Relaxed structures from a DFT study of CH3N(CH3)CH2CH2NCH2 adsorbed on Ni/Si-terminated NiSi(111)

They can include metastable forms and reference structures, such as a clean host or a free molecule. Learned potentials proposed many of the starting structures, and made any amorphous part.

A slab (C5H12N2Ni42Si48), relaxed in rev-vdW-DF2 with the first 51 atoms held:
109
Lattice="12.2077 0 0 -3.6401 9.4845 0 0 0 25" pbc="T T F"
Si 10.925 0.632 6
Si 5.643 3.794 6
Si 0.36 6.955 6
Ni 10.224 2.833 6.214
Ni 4.942 5.995 6.214
Ni -0.341 9.156 6.214
Si 5.426 0.475 6.349
Si 0.144 3.637 6.349
Si 7.069 6.798 6.349
Si 1.746 1.488 6.425
Si 8.671 4.65 6.425
Si 3.389 7.811 6.425
Ni 3.874 2.291 6.56
Ni -1.409 5.453 6.56
Ni 5.516 8.614 6.56
Si 8.455 1.331 6.774
Si 3.172 4.492 6.774
Si -2.11 7.654 6.774
Ni 6.365 2.25 7.511
Ni 1.083 5.412 7.511
Ni 8.008 8.573 7.511
Ni -0.119 1.743 7.78
Ni 6.806 4.905 7.78
Ni 1.523 8.066 7.78
Si 9.998 2.662 8.517
Si 4.716 5.824 8.517
Si -0.567 8.985 8.517
Ni 2.372 1.702 8.731
Ni 9.297 4.863 8.731
Ni 4.015 8.025 8.731
Si 6.102 0.357 8.942
Si 4.499 2.505 8.866
Si 0.82 3.518 8.942
Si -0.783 5.667 8.866
Si 7.745 6.68 8.942
Si 6.142 8.828 8.866
Ni 8.229 1.16 9.077
Ni 2.947 4.321 9.077
Ni -2.336 7.483 9.077
Si 0.603 0.2 9.291
Si 7.528 3.361 9.291
Si 2.246 6.522 9.291
Ni 10.721 1.119 10.028
Ni 5.438 4.28 10.028
Ni 0.156 7.441 10.028
Ni 4.236 0.612 10.296
Ni -1.046 3.773 10.296
Ni 5.879 6.934 10.296
Si 2.147 1.531 11.033
Si 9.072 4.692 11.033
Si 3.789 7.854 11.033
Ni 1.445 3.701 11.226
Ni 6.716 0.581 11.251
Ni 8.339 6.891 11.33
Si 8.858 1.354 11.401
Si 3.573 4.504 11.402
Si -1.708 7.661 11.43
Si 6.796 8.71 11.43
Si 5.163 2.389 11.46
Si -0.091 5.52 11.472
Ni 7.308 3.168 11.585
Ni 2.029 6.331 11.589
Ni -3.245 9.475 11.565
Si 1.356 8.547 11.736
Si -0.323 2.215 11.806
Si 6.596 5.365 11.782
Ni 9.779 3.129 12.532
Ni 4.502 6.297 12.52
Ni -0.838 9.452 12.658
Ni -1.98 5.749 12.81
Ni 4.915 8.955 12.823
Ni 3.289 2.624 12.866
Si 6.547 0.258 13.641
Si 1.252 3.424 13.633
Ni 7.334 8.884 13.609
Ni 5.753 2.501 13.675
Ni 0.461 5.652 13.731
Si 7.881 3.251 13.946
Si 8.242 6.526 13.875
Si -0.937 7.468 13.939
Ni 1.197 8.146 13.909
Si 0.863 0.106 13.954
Si 9.47 1.251 14.025
Ni -0.546 1.888 14.021
Si 4.245 4.417 13.975
Ni 6.437 5.012 13.985
Si 2.602 6.325 13.953
Si 4.214 0.917 14.201
Si 5.87 7.235 14.153
Si -1.117 4.091 14.265
N -2.135 8.143 15.259
C 9.044 7.1 15.55
H 1.827 1.237 16.129
H 9.54 6.245 16.053
N 3.919 0.989 16.239
H 8.272 7.522 16.217
H 3.325 3.029 16.29
H 5.087 2.754 16.388
C -1.53 8.608 16.545
H 1.274 8.605 16.506
C 2.537 0.582 16.664
H 5.941 0.562 16.672
C 4.107 2.389 16.719
H -0.723 7.915 16.838
C 4.952 0.144 16.901
H -2.326 8.496 17.299
H 2.472 0.836 17.737
H 4.043 2.404 17.82
H 4.783 0.153 17.991

A slab (C5H12N2Ni42Si48), relaxed in rev-vdW-DF2 with the first 51 atoms held:
109
Lattice="12.2077 0 0 -3.6401 9.4845 0 0 0 25" pbc="T T F"
Si 10.925 0.632 6
Si 5.643 3.794 6
Si 0.36 6.955 6
Ni 10.224 2.833 6.214
Ni 4.942 5.995 6.214
Ni -0.341 9.156 6.214
Si 5.426 0.475 6.349
Si 0.144 3.637 6.349
Si 7.069 6.798 6.349
Si 1.746 1.488 6.425
Si 8.671 4.65 6.425
Si 3.389 7.811 6.425
Ni 3.874 2.291 6.56
Ni -1.409 5.453 6.56
Ni 5.516 8.614 6.56
Si 8.455 1.331 6.774
Si 3.172 4.492 6.774
Si -2.11 7.654 6.774
Ni 6.365 2.25 7.511
Ni 1.083 5.412 7.511
Ni 8.008 8.573 7.511
Ni -0.119 1.743 7.78
Ni 6.806 4.905 7.78
Ni 1.523 8.066 7.78
Si 9.998 2.662 8.517
Si 4.716 5.824 8.517
Si -0.567 8.985 8.517
Ni 2.372 1.702 8.731
Ni 9.297 4.863 8.731
Ni 4.015 8.025 8.731
Si 6.102 0.357 8.942
Si 4.499 2.505 8.866
Si 0.82 3.518 8.942
Si -0.783 5.667 8.866
Si 7.745 6.68 8.942
Si 6.142 8.828 8.866
Ni 8.229 1.16 9.077
Ni 2.947 4.321 9.077
Ni -2.336 7.483 9.077
Si 0.603 0.2 9.291
Si 7.528 3.361 9.291
Si 2.246 6.522 9.291
Ni 10.721 1.119 10.028
Ni 5.438 4.28 10.028
Ni 0.156 7.441 10.028
Ni 4.236 0.612 10.296
Ni -1.046 3.773 10.296
Ni 5.879 6.934 10.296
Si 2.147 1.531 11.033
Si 9.072 4.692 11.033
Si 3.789 7.854 11.033
Ni 6.748 0.569 11.199
Ni 8.375 6.882 11.211
Ni 1.421 3.727 11.279
Si 8.883 1.372 11.427
Si 3.575 4.495 11.424
Si -0.117 5.549 11.427
Si -1.712 7.684 11.404
Si 5.17 2.365 11.501
Si 6.829 8.689 11.477
Ni 0.398 0.014 11.593
Ni 7.305 3.173 11.569
Ni 2.035 6.336 11.579
Si -0.35 2.228 11.766
Si 6.615 5.393 11.799
Si 1.355 8.566 11.762
Ni 4.499 6.301 12.538
Ni 9.717 3.168 12.635
Ni -0.826 9.432 12.63
Ni -1.978 5.794 12.838
Ni 4.94 8.936 12.826
Ni 3.265 2.588 12.88
Si 6.591 0.357 13.588
Si 1.217 3.381 13.649
Ni 0.504 5.665 13.635
Si 8.197 6.635 13.595
Ni 5.697 2.558 13.729
Ni 7.409 8.901 13.687
Ni -0.637 1.961 13.949
Si 7.8 3.286 13.92
Ni 1.256 8.187 13.938
Si 0.946 0.382 13.997
Si 9.436 1.217 14.042
Si 4.205 4.406 14.018
Ni 6.388 5.077 13.994
Si 2.618 6.34 13.957
Si -0.909 7.478 13.989
Si 5.872 7.287 14.231
Si 4.253 0.895 14.272
Si -1.097 4.202 14.255
N -1.609 7.877 15.552
C -2.081 9.243 15.734
H 9.188 6.37 16.033
H 2.37 0.428 16.112
N -1.273 4.396 16.322
H 8.8 4.418 16.395
H -0.07 6.12 16.442
H -2.925 9.276 16.443
H 9.555 2.806 16.515
C -2.111 6.857 16.456
H -0.295 2.527 16.573
H 0.792 3.948 16.567
C 9.64 3.857 16.822
C -1.053 5.801 16.822
C -0.179 3.567 16.91
H -2.437 7.354 17.383
H 9.618 3.926 17.923
H -0.984 5.714 17.92
H -0.239 3.623 18.009

A slab (C5H12N2Ni42Si48), relaxed in rev-vdW-DF2 with the first 51 atoms held:
109
Lattice="12.2077 0 0 -3.6401 9.4845 0 0 0 25" pbc="T T F"
Si 10.925 0.632 6
Si 5.643 3.794 6
Si 0.36 6.955 6
Ni 10.224 2.833 6.214
Ni 4.942 5.995 6.214
Ni -0.341 9.156 6.214
Si 5.426 0.475 6.349
Si 0.144 3.637 6.349
Si 7.069 6.798 6.349
Si 1.746 1.488 6.425
Si 8.671 4.65 6.425
Si 3.389 7.811 6.425
Ni 3.874 2.291 6.56
Ni -1.409 5.453 6.56
Ni 5.516 8.614 6.56
Si 8.455 1.331 6.774
Si 3.172 4.492 6.774
Si -2.11 7.654 6.774
Ni 6.365 2.25 7.511
Ni 1.083 5.412 7.511
Ni 8.008 8.573 7.511
Ni -0.119 1.743 7.78
Ni 6.806 4.905 7.78
Ni 1.523 8.066 7.78
Si 9.998 2.662 8.517
Si 4.716 5.824 8.517
Si -0.567 8.985 8.517
Ni 2.372 1.702 8.731
Ni 9.297 4.863 8.731
Ni 4.015 8.025 8.731
Si 6.102 0.357 8.942
Si 4.499 2.505 8.866
Si 0.82 3.518 8.942
Si -0.783 5.667 8.866
Si 7.745 6.68 8.942
Si 6.142 8.828 8.866
Ni 8.229 1.16 9.077
Ni 2.947 4.321 9.077
Ni -2.336 7.483 9.077
Si 0.603 0.2 9.291
Si 7.528 3.361 9.291
Si 2.246 6.522 9.291
Ni 10.721 1.119 10.028
Ni 5.438 4.28 10.028
Ni 0.156 7.441 10.028
Ni 4.236 0.612 10.296
Ni -1.046 3.773 10.296
Ni 5.879 6.934 10.296
Si 2.147 1.531 11.033
Si 9.072 4.692 11.033
Si 3.789 7.854 11.033
Ni 8.371 6.875 11.223
Ni 6.711 0.568 11.273
Ni 1.4 3.733 11.313
Si 8.873 1.361 11.446
Si 3.561 4.479 11.412
Si -0.149 5.557 11.397
Si -1.728 7.688 11.358
Si 5.168 2.38 11.481
Si 6.797 8.685 11.506
Ni -3.283 9.483 11.542
Ni 7.304 3.169 11.603
Ni 2.034 6.328 11.552
Si -0.352 2.209 11.799
Si 6.626 5.384 11.786
Si 1.344 8.537 11.784
Ni 4.535 6.272 12.483
Ni 9.743 3.17 12.634
Ni -0.832 9.423 12.581
Ni 3.277 2.581 12.862
Ni -1.974 5.843 12.903
Ni 4.916 8.921 12.872
Ni 0.566 5.585 13.51
Si 8.179 6.63 13.603
Si 6.53 0.27 13.672
Si 1.245 3.323 13.683
Ni 7.35 8.847 13.747
Si 0.869 0.21 13.834
Ni 5.671 2.464 13.752
Si 2.696 6.271 13.894
Ni -0.6 1.925 14.01
Si 7.8 3.141 13.976
Si 4.256 4.369 14.01
Ni 6.444 4.999 13.979
Si -0.989 7.573 13.952
Ni 1.27 8.048 13.966
Si 9.449 1.219 14.052
Si 4.115 0.85 14.231
Si -1.05 4.211 14.235
Si 5.817 7.196 14.272
N -0.222 8.029 15.548
C -0.12 9.483 15.884
H 0.799 5.456 16.067
H 9.466 6.16 16.085
H 2.565 0.4 16.285
N -1.182 4.729 16.281
H 8.928 4.49 16.359
C 9.68 5.238 16.641
H 4.298 0.117 16.658
H 10.523 2.704 16.682
C -0.075 5.685 16.699
H 0.054 3.075 16.788
C -0.295 7.201 16.763
C -0.952 3.451 17.016
H -1.236 7.437 17.3
H 0.521 7.543 17.425
H 0.174 5.4 17.736
H 9.625 5.428 17.726
H -1.054 3.627 18.1

A slab (C5H12N2Ni42Si48), relaxed in rev-vdW-DF2 with the first 51 atoms held:
109
Lattice="12.2077 0 0 -3.6401 9.4845 0 0 0 25" pbc="T T F"
Si 10.925 0.632 6
Si 5.643 3.794 6
Si 0.36 6.955 6
Ni 10.224 2.833 6.214
Ni 4.942 5.995 6.214
Ni -0.341 9.156 6.214
Si 5.426 0.475 6.349
Si 0.144 3.637 6.349
Si 7.069 6.798 6.349
Si 1.746 1.488 6.425
Si 8.671 4.65 6.425
Si 3.389 7.811 6.425
Ni 3.874 2.291 6.56
Ni -1.409 5.453 6.56
Ni 5.516 8.614 6.56
Si 8.455 1.331 6.774
Si 3.172 4.492 6.774
Si -2.11 7.654 6.774
Ni 6.365 2.25 7.511
Ni 1.083 5.412 7.511
Ni 8.008 8.573 7.511
Ni -0.119 1.743 7.78
Ni 6.806 4.905 7.78
Ni 1.523 8.066 7.78
Si 9.998 2.662 8.517
Si 4.716 5.824 8.517
Si -0.567 8.985 8.517
Ni 2.372 1.702 8.731
Ni 9.297 4.863 8.731
Ni 4.015 8.025 8.731
Si 6.102 0.357 8.942
Si 4.499 2.505 8.866
Si 0.82 3.518 8.942
Si -0.783 5.667 8.866
Si 7.745 6.68 8.942
Si 6.142 8.828 8.866
Ni 8.229 1.16 9.077
Ni 2.947 4.321 9.077
Ni -2.336 7.483 9.077
Si 0.603 0.2 9.291
Si 7.528 3.361 9.291
Si 2.246 6.522 9.291
Ni 10.721 1.119 10.028
Ni 5.438 4.28 10.028
Ni 0.156 7.441 10.028
Ni 4.236 0.612 10.296
Ni -1.046 3.773 10.296
Ni 5.879 6.934 10.296
Si 2.147 1.531 11.033
Si 9.072 4.692 11.033
Si 3.789 7.854 11.033
Ni 1.44 3.713 11.226
Ni 8.376 6.905 11.246
Ni 6.689 0.56 11.313
Si 8.854 1.304 11.427
Si 5.156 2.384 11.406
Si 3.556 4.499 11.389
Si -1.681 7.683 11.447
Si -0.115 5.525 11.503
Ni 2.016 6.301 11.523
Si 6.813 8.694 11.503
Ni 0.376 0.002 11.597
Ni 7.339 3.16 11.576
Si 6.66 5.388 11.684
Si -0.295 2.225 11.791
Si 1.282 8.521 11.804
Ni 9.812 3.101 12.513
Ni 4.477 6.256 12.548
Ni 2.811 0.003 12.645
Ni 3.336 2.654 12.901
Ni -1.977 5.742 12.877
Ni 4.928 8.859 12.882
Ni 5.85 2.424 13.565
Si 1.309 3.428 13.643
Si 6.531 0.168 13.677
Ni 0.506 5.682 13.736
Si 8.235 6.64 13.676
Ni 6.758 4.842 13.789
Si 2.557 6.675 13.761
Ni 7.289 8.738 13.809
Si 4.512 4.344 13.88
Si 9.561 1.151 14.013
Ni -0.476 1.818 13.977
Si 7.971 2.945 13.994
Ni 1.024 8.28 14.031
Si -2.784 9.443 13.961
Si -1.105 7.525 14.058
Si -1.038 4.029 14.237
Si 4.221 1.062 14.295
Si 5.775 7.016 14.275
N 4.284 4.953 15.516
C 5.002 6.188 15.907
H 2.685 3.809 16.228
H 1.963 1.863 16.271
N 4.058 1.464 16.364
H 4.309 6.893 16.41
H 5.563 2.939 16.464
C 3.712 4.086 16.536
H 2.405 0.163 16.555
H 5.833 5.968 16.603
H 5.986 0.645 16.718
H 1.018 8.934 16.673
C 2.66 1.204 16.801
C 4.542 2.815 16.859
C 4.944 0.455 17.013
H 3.608 4.664 17.469
H 2.575 1.356 17.891
H 4.605 2.703 17.956
H 4.843 0.531 18.108

A slab (C5H12N2Ni42Si48), relaxed in rev-vdW-DF2 with the first 51 atoms held:
109
Lattice="12.2077 0 0 -3.6401 9.4845 0 0 0 25" pbc="T T F"
Si 10.925 0.632 6
Si 5.643 3.794 6
Si 0.36 6.955 6
Ni 10.224 2.833 6.214
Ni 4.942 5.995 6.214
Ni -0.341 9.156 6.214
Si 5.426 0.475 6.349
Si 0.144 3.637 6.349
Si 7.069 6.798 6.349
Si 1.746 1.488 6.425
Si 8.671 4.65 6.425
Si 3.389 7.811 6.425
Ni 3.874 2.291 6.56
Ni -1.409 5.453 6.56
Ni 5.516 8.614 6.56
Si 8.455 1.331 6.774
Si 3.172 4.492 6.774
Si -2.11 7.654 6.774
Ni 6.365 2.25 7.511
Ni 1.083 5.412 7.511
Ni 8.008 8.573 7.511
Ni -0.119 1.743 7.78
Ni 6.806 4.905 7.78
Ni 1.523 8.066 7.78
Si 9.998 2.662 8.517
Si 4.716 5.824 8.517
Si -0.567 8.985 8.517
Ni 2.372 1.702 8.731
Ni 9.297 4.863 8.731
Ni 4.015 8.025 8.731
Si 6.102 0.357 8.942
Si 4.499 2.505 8.866
Si 0.82 3.518 8.942
Si -0.783 5.667 8.866
Si 7.745 6.68 8.942
Si 6.142 8.828 8.866
Ni 8.229 1.16 9.077
Ni 2.947 4.321 9.077
Ni -2.336 7.483 9.077
Si 0.603 0.2 9.291
Si 7.528 3.361 9.291
Si 2.246 6.522 9.291
Ni 10.721 1.119 10.028
Ni 5.438 4.28 10.028
Ni 0.156 7.441 10.028
Ni 4.236 0.612 10.296
Ni -1.046 3.773 10.296
Ni 5.879 6.934 10.296
Si 2.147 1.531 11.033
Si 9.072 4.692 11.033
Si 3.789 7.854 11.033
Ni 1.431 3.714 11.202
Ni 8.385 6.911 11.248
Ni 6.699 0.548 11.285
Si 8.851 1.317 11.422
Si 5.167 2.375 11.433
Si 3.546 4.501 11.371
Si -1.679 7.693 11.443
Si -0.112 5.527 11.495
Si 6.811 8.695 11.498
Ni 0.373 0.005 11.597
Ni 7.325 3.169 11.589
Ni 2.018 6.317 11.563
Si 6.671 5.399 11.697
Si -0.304 2.225 11.784
Si 1.281 8.533 11.831
Ni 9.805 3.107 12.518
Ni 4.468 6.27 12.497
Ni 2.825 0.003 12.636
Ni 3.309 2.647 12.86
Ni -1.967 5.769 12.87
Ni 4.915 8.893 12.866
Ni 5.804 2.462 13.641
Si 1.276 3.433 13.586
Si 6.521 0.214 13.677
Ni 0.48 5.678 13.734
Si 8.2 6.592 13.664
Si 4.46 4.36 13.822
Ni 6.651 4.881 13.819
Ni 7.281 8.735 13.796
Si 2.582 6.465 13.95
Si 9.534 1.172 14.014
Ni -0.491 1.816 13.967
Si 7.943 3.025 13.974
Si -2.785 9.432 13.96
Si -1.07 7.545 14.07
Ni 1.1 8.245 14.075
Si -1.062 4.037 14.244
Si 5.712 7.065 14.241
Si 4.172 1.067 14.311
N 3.723 5.342 15.278
C 4.735 6.338 15.804
H 2.212 4.028 15.901
H 1.704 2.004 16.259
C 3.15 4.434 16.315
N 3.821 1.856 16.42
H 5.13 3.5 16.364
H 4.193 7.121 16.366
H 5.441 5.834 16.485
H 2.324 0.396 16.687
C 4.119 3.302 16.758
H 5.826 1.328 16.857
C 2.459 1.474 16.853
H 1.015 9.468 16.946
C 4.812 1.046 17.174
H 2.876 5.04 17.193
H 2.321 1.698 17.927
H 4.187 3.328 17.862
H 4.697 1.22 18.259
